Relaxed structures: Pm-3m BaZrO3(100) on I4/m Ba2CaWO6(110)

2 cells of BaZrO3(100) on 1 of Ba2CaWO6(110), with [01-1] along [1-11]; the film is strained by −0.1% and −0.1% in the plane and +0.3% along its normal. The learned potential PET-MAD placed the film on the substrate, for up to three pairs of terminations. DFT then relaxed up to 6 Å on each side of the interface, with the rest of the substrate held and the rest of the film rigid, and the same atoms of each slab alone.

The interface (20 Ba, 5 Ca, 60 O, 5 W and 10 Zr atoms), relaxed in r2SCAN+rVV10:
100
Lattice="5.9258 0 0 -0.0021 5.9258 0 0 0 53.76" pbc="T T F"
Ca 2.968 2.967 6.902
O 4.609 4.611 7.033
O 1.331 1.327 7.121
O 4.614 1.333 7.086
O 1.331 4.609 7.09
W 5.922 5.922 7.29
Ba 2.964 0.005 9.067
Ba 0.005 2.96 9.064
O 5.886 5.888 9.095
O 3.002 2.999 9.253
O 1.604 1.609 11.154
O 4.319 1.605 11.216
W 2.963 2.965 11.188
O 1.607 4.323 11.212
Ca 0.001 0.001 11.295
O 4.32 4.321 11.269
O 2.924 2.925 13.136
Ba 2.963 0 13.31
Ba -0.001 2.963 13.31
O 0.038 0.038 13.484
W 0 0 15.405
O 4.567 1.358 15.405
Ca 2.962 2.963 15.405
O 1.357 4.567 15.405
O 4.566 4.568 15.351
O 1.358 1.358 15.459
O 5.886 5.888 17.325
Ba 2.963 0 17.499
Ba -0.001 2.963 17.499
O 3 3.001 17.674
O 1.604 1.605 19.54
Ca 0 0 19.594
O 4.321 1.605 19.594
W 2.962 2.963 19.594
O 1.603 4.321 19.594
O 4.32 4.321 19.648
O 2.916 2.919 21.509
Ba 2.962 0.005 21.69
Ba 0.001 2.966 21.69
O 0.066 0.046 21.867
O 4.542 4.612 23.702
W 0.002 0.002 23.774
O 4.609 1.381 23.766
Ca 2.962 2.963 23.78
O 1.313 4.539 23.791
O 1.385 1.316 23.852
O 5.871 5.889 25.772
Ba 5.915 2.961 25.87
Ba 2.963 5.917 25.87
O 3.051 3.017 25.962
O 1.439 1.507 27.904
O 4.42 1.43 27.98
Zr 2.966 2.962 27.953
O 4.497 4.418 28.03
O 1.51 4.489 27.953
Zr -0.001 5.923 27.992
O 0.045 0.026 30.06
Ba 2.969 0 30.072
O 2.933 2.941 30.087
Ba 0.005 2.962 30.075
O 4.434 4.464 32.149
Zr 0.009 0.002 32.177
O 1.505 1.46 32.193
O 4.471 1.497 32.166
Zr 2.965 2.961 32.165
O 1.465 4.427 32.175
O 0.007 0 34.268
Ba 2.97 0 34.268
Ba 0.005 2.963 34.268
O 2.968 2.963 34.268
Zr 0.007 0 36.371
O 1.488 1.482 36.371
O 4.45 1.482 36.371
Zr 2.968 2.963 36.371
O 1.487 4.445 36.371
O 4.449 4.445 36.371
O 0.007 0 38.474
Ba 2.97 0 38.474
Ba 0.005 2.963 38.474
O 2.968 2.963 38.474
Zr 0.007 0 40.577
O 1.488 1.482 40.577
O 4.45 1.482 40.577
Zr 2.968 2.963 40.577
O 1.487 4.445 40.577
O 4.449 4.445 40.577
Ba 2.973 0.002 42.643
Ba 0.009 2.965 42.643
O 2.969 2.961 42.666
O 0.005 5.924 42.666
Zr 0.009 0.001 44.819
O 1.487 1.48 44.792
O 4.447 1.477 44.791
Zr 2.97 2.964 44.819
O 1.483 4.44 44.791
O 4.449 4.443 44.792
Ba 2.978 0.007 46.712
Ba 0.014 2.97 46.712
O 2.962 2.955 46.861
O -0.002 5.918 46.861

The strained slab of Pm-3m BaZrO3(100) alone (10 Ba, 30 O and 10 Zr atoms), relaxed in r2SCAN+rVV10:
50
Lattice="5.9258 0 0 -0.0021 5.9258 0 0 0 32" pbc="T T F"
Zr 0.003 0.001 6.629
O 1.487 1.479 6.598
O 4.449 1.48 6.603
Zr 2.965 2.964 6.629
O 1.485 4.443 6.603
O 4.449 4.442 6.598
Ba 2.968 0.003 8.539
Ba 0.004 2.966 8.539
O 2.968 2.962 8.612
O 0.004 5.925 8.612
Zr 0.002 0.001 10.733
O 1.485 1.48 10.723
O 4.445 1.48 10.725
Zr 2.964 2.964 10.733
O 1.481 4.443 10.725
O 4.447 4.443 10.723
O 0.004 0.002 12.809
Ba 2.967 0.002 12.809
Ba 0.003 2.965 12.809
O 2.965 2.965 12.809
Zr 0.004 0.002 14.912
O 1.485 1.483 14.912
O 4.447 1.483 14.912
Zr 2.965 2.965 14.912
O 1.484 4.446 14.912
O 4.446 4.446 14.912
O 0.004 0.002 17.015
Ba 2.967 0.002 17.015
Ba 0.003 2.965 17.015
O 2.965 2.965 17.015
Zr 0.004 0.002 19.118
O 1.485 1.483 19.118
O 4.447 1.483 19.118
Zr 2.965 2.965 19.118
O 1.484 4.446 19.118
O 4.446 4.446 19.118
O 0.004 0 21.207
Ba 2.97 0.003 21.184
Ba 0.005 2.966 21.184
O 2.966 2.962 21.207
O 1.484 1.482 23.334
O 4.444 1.479 23.333
O 1.48 4.442 23.333
O 4.446 4.444 23.334
Zr 0.006 0.002 23.36
Zr 2.967 2.965 23.36
Ba 2.975 0.008 25.254
Ba 0.011 2.971 25.254
O 2.959 2.957 25.402
O 5.921 5.92 25.402

The interface (20 Ba, 5 Ca, 60 O, 5 W and 10 Zr atoms), relaxed in r2SCAN+rVV10:
100
Lattice="5.9258 0 0 -0.0021 5.9258 0 0 0 53.76" pbc="T T F"
O 5.605 5.603 6.914
Ba 5.894 3.129 7.248
O 3.056 3.053 7.269
Ba 3.123 5.892 7.254
Ca 0.018 0.018 9.14
O 1.601 1.62 9.077
O 4.313 1.592 9.197
W 2.959 2.96 9.181
O 1.614 4.333 9.194
O 4.329 4.308 9.336
O 2.876 2.877 11.11
Ba 2.967 0.005 11.312
Ba 0.003 2.966 11.311
O 0.048 0.047 11.464
O 4.566 4.568 13.325
W 0 0 13.379
O 1.358 1.358 13.433
O 4.567 1.358 13.379
Ca 2.962 2.963 13.379
O 1.357 4.567 13.379
O 5.886 5.888 15.3
Ba 2.963 0 15.474
Ba -0.001 2.963 15.474
O 3 3.001 15.648
O 1.604 1.605 17.515
Ca 0 0 17.569
O 4.321 1.605 17.569
W 2.962 2.963 17.569
O 1.603 4.321 17.569
O 4.32 4.321 17.623
O 2.924 2.925 19.489
Ba 2.963 0 19.663
Ba -0.001 2.963 19.663
O 0.038 0.038 19.838
O 4.538 4.589 21.689
O 1.38 1.331 21.823
O 4.59 1.381 21.759
Ca 2.961 2.961 21.756
O 1.331 4.539 21.755
W 5.921 5.922 21.756
O 5.872 5.869 23.671
Ba -0.001 2.961 23.854
Ba 2.964 5.924 23.854
O 3.008 3.004 24.029
O 4.262 1.554 25.936
O 1.567 1.658 25.886
W 2.968 2.96 25.937
O 1.663 4.355 25.945
Ca 0.001 5.92 25.943
O 4.367 4.255 25.996
O 2.938 2.924 27.935
Ba 0.004 2.952 28.035
Ba 2.965 5.92 28.035
O 0.034 0.035 28.126
O 4.481 1.528 30.135
O 1.448 4.379 30.126
O 4.393 4.47 30.102
Zr 0.004 5.919 30.119
O 1.543 1.439 30.16
Zr 2.964 2.953 30.154
Ba 0.005 2.957 32.239
O 2.974 2.968 32.225
Ba 2.967 5.92 32.24
O 5.922 5.91 32.252
O 1.487 1.475 34.334
O 4.45 1.475 34.334
Zr 2.968 2.957 34.334
O 1.486 4.438 34.334
O 4.449 4.438 34.334
Zr 0.004 5.92 34.334
Ba 0.005 2.957 36.437
O 2.968 2.957 36.437
O 0.004 5.92 36.437
Ba 2.967 5.92 36.437
O 1.487 1.475 38.54
O 4.45 1.475 38.54
Zr 2.968 2.957 38.54
O 1.486 4.438 38.54
O 4.449 4.438 38.54
Zr 0.004 5.92 38.54
Ba 0.005 2.957 40.643
O 2.968 2.957 40.643
O 0.004 5.92 40.643
Ba 2.967 5.92 40.643
O 1.489 1.472 42.729
O 4.45 1.473 42.727
Zr 2.964 2.955 42.72
O 1.486 4.436 42.727
O 4.451 4.435 42.729
Zr 0.001 5.919 42.72
O 2.971 2.954 44.84
O 0.007 5.917 44.84
Ba 0.004 2.958 44.914
Ba 2.966 5.92 44.914
O 4.451 1.472 46.85
Zr 2.967 2.956 46.824
O 1.487 4.435 46.85
Zr 0.003 5.919 46.824
O 1.49 1.471 46.855
O 4.452 4.434 46.855

The strained slab of Pm-3m BaZrO3(100) alone (10 Ba, 30 O and 10 Zr atoms), relaxed in r2SCAN+rVV10:
50
Lattice="5.9258 0 0 -0.0021 5.9258 0 0 0 32" pbc="T T F"
O 3.066 3.051 6.602
O 5.842 5.814 6.602
Ba 5.874 3.009 6.721
Ba 2.99 5.889 6.722
O 1.342 1.617 8.595
Zr 2.962 2.958 8.64
Zr -0.001 5.922 8.64
O 4.304 1.334 8.664
O 4.587 4.297 8.743
O 1.624 4.582 8.67
O 0.022 0.018 10.785
O 2.943 2.938 10.785
Ba 0.006 2.952 10.821
Ba 2.969 5.913 10.82
O 1.486 1.474 12.881
O 4.449 1.474 12.881
Zr 2.967 2.955 12.881
O 1.485 4.437 12.881
O 4.448 4.437 12.881
Zr 0.003 5.918 12.881
Ba 0.004 2.955 14.983
O 2.967 2.955 14.983
O 0.003 5.918 14.983
Ba 2.966 5.918 14.983
O 1.486 1.474 17.087
O 4.449 1.474 17.087
Zr 2.967 2.955 17.087
O 1.485 4.437 17.087
O 4.448 4.437 17.087
Zr 0.003 5.918 17.087
Ba 0.004 2.955 19.189
O 2.967 2.955 19.189
O 0.003 5.918 19.189
Ba 2.966 5.918 19.189
O 1.489 1.471 21.275
O 4.449 1.472 21.273
Zr 2.964 2.954 21.266
O 1.485 4.435 21.273
O 4.451 4.434 21.275
Zr 0 5.917 21.266
O 2.971 2.953 23.386
O 0.007 5.916 23.386
Ba 0.004 2.956 23.46
Ba 2.965 5.919 23.46
O 1.489 1.47 25.401
O 4.451 1.471 25.396
Zr 2.966 2.954 25.37
O 1.487 4.434 25.396
O 4.451 4.433 25.401
Zr 0.002 5.917 25.37

The interface (20 Ba, 5 Ca, 60 O, 5 W and 10 Zr atoms), relaxed in r2SCAN+rVV10:
100
Lattice="5.9258 0 0 -0.0021 5.9258 0 0 0 53.76" pbc="T T F"
O 5.605 5.603 6.739
O 3.056 3.053 7.094
Ba 5.894 3.129 7.073
Ba 3.123 5.892 7.078
O 1.601 1.62 8.902
Ca 0.018 0.018 8.964
O 4.313 1.592 9.022
W 2.959 2.96 9.005
O 1.614 4.333 9.019
O 4.329 4.308 9.161
O 2.876 2.877 10.935
Ba 2.967 0.005 11.137
Ba 0.003 2.966 11.136
O 0.048 0.047 11.289
W 0 0 13.204
O 4.567 1.358 13.204
Ca 2.962 2.963 13.204
O 1.357 4.567 13.204
O 4.566 4.568 13.15
O 1.358 1.358 13.258
O 5.886 5.888 15.125
Ba 2.963 0 15.299
Ba -0.001 2.963 15.299
O 3 3.001 15.473
O 1.604 1.605 17.34
Ca 0 0 17.393
O 4.321 1.605 17.393
W 2.962 2.963 17.393
O 1.603 4.321 17.393
O 4.32 4.321 17.448
O 2.924 2.925 19.314
Ba 2.963 0 19.488
Ba -0.001 2.963 19.488
O 0.038 0.038 19.662
O 4.581 1.375 21.54
W 5.923 0.004 21.582
Ca 2.96 2.964 21.57
O 1.335 4.555 21.566
O 4.547 4.585 21.554
O 1.371 1.344 21.662
O 5.868 5.908 23.51
Ba 2.974 0.005 23.686
Ba 0.003 2.965 23.687
O 2.997 2.971 23.822
O 4.274 1.653 25.541
O 1.641 4.294 25.473
W 2.965 2.974 25.721
Ca 0.014 5.916 25.761
O 1.584 1.64 25.987
O 4.298 4.346 25.999
O 2.918 3.013 27.793
O 5.862 0.071 28.104
Zr 1.385 1.57 28.187
Zr 4.363 4.55 28.19
O 2.892 0.062 28.4
O 5.871 3.041 28.402
Ba 4.372 1.565 30.219
O 1.519 1.653 30.237
O 4.276 4.413 30.239
Ba 1.397 4.539 30.225
O 5.836 0.097 32.247
Zr 1.418 1.569 32.343
Zr 4.363 4.515 32.344
O 2.87 0.053 32.367
O 2.917 3.015 32.395
O 5.877 3.061 32.365
O 1.412 1.559 34.433
Ba 4.375 1.559 34.433
Ba 1.411 4.522 34.433
O 4.374 4.522 34.433
O 2.894 0.078 36.536
O 5.857 0.078 36.536
Zr 1.412 1.559 36.536
O 2.893 3.041 36.536
O 5.856 3.041 36.536
Zr 4.374 4.522 36.536
O 1.412 1.559 38.639
Ba 4.375 1.559 38.639
Ba 1.411 4.522 38.639
O 4.374 4.522 38.639
O 2.894 0.078 40.742
O 5.857 0.078 40.742
Zr 1.412 1.559 40.742
O 2.893 3.041 40.742
O 5.856 3.041 40.742
Zr 4.374 4.522 40.742
O 1.412 1.557 42.831
Ba 4.378 1.561 42.809
Ba 1.414 4.524 42.809
O 4.374 4.52 42.831
O 2.89 0.073 44.957
O 5.856 0.076 44.958
Zr 1.414 1.56 44.984
O 2.892 3.039 44.958
O 5.852 3.036 44.957
Zr 4.376 4.522 44.984
Ba 4.383 1.566 46.878
Ba 1.419 4.529 46.878
O 1.406 1.551 47.027
O 4.368 4.514 47.027
